Relaxed structures: Ba4SSe3

In Ba4SSe3, every S atom was replaced by O or Te. Each began in the structure of Ba4SSe3, and the atoms and the lattice relaxed within its symmetry.

Ba4SSe3 (R-3m), relaxed in LDA (VASP):
{"group": "R-3m", "cell": {"a": 4.549, "c": 44.592}, "sites": [["Ba", "6c", 0, 0, 0.1271], ["Ba", "6c", 0, 0, 0.3757], ["S", "3b", 0, 0, 0.5], ["Se", "3a", 0, 0, 0], ["Se", "6c", 0, 0, 0.2486]]}

Ba4OSe3 (R-3m), unstable to distortion according to a learned potential, relaxed in PBEsol (our DFT code):
{"group": "R-3m", "cell": {"a": 4.413, "c": 43.886}, "sites": [["Ba", "6c", 0, 0, 0.1348], ["Ba", "6c", 0, 0, 0.3783], ["O", "3b", 0, 0, 0.5], ["Se", "3a", 0, 0, 0], ["Se", "6c", 0, 0, 0.2434]]}

Ba4OSe3 (R-3m), unstable to distortion according to a learned potential, relaxed in LDA (VASP):
{"group": "R-3m", "cell": {"a": 4.371, "c": 43.385}, "sites": [["Ba", "6c", 0, 0, 0.1354], ["Ba", "6c", 0, 0, 0.3786], ["O", "3b", 0, 0, 0.5], ["Se", "3a", 0, 0, 0], ["Se", "6c", 0, 0, 0.243]]}

Ba4TeSe3 (R-3m), relaxed in LDA (VASP):
{"group": "R-3m", "cell": {"a": 4.651, "c": 45.69}, "sites": [["Ba", "6c", 0, 0, 0.1211], ["Ba", "6c", 0, 0, 0.3737], ["Se", "3a", 0, 0, 0], ["Se", "6c", 0, 0, 0.2525], ["Te", "3b", 0, 0, 0.5]]}

Ba4TeSe3 (R-3m), relaxed in r2SCAN+D4 (our DFT code):
{"group": "R-3m", "cell": {"a": 4.754, "c": 46.686}, "sites": [["Ba", "6c", 0, 0, 0.1212], ["Ba", "6c", 0, 0, 0.3737], ["Se", "3a", 0, 0, 0], ["Se", "6c", 0, 0, 0.2525], ["Te", "3b", 0, 0, 0.5]]}
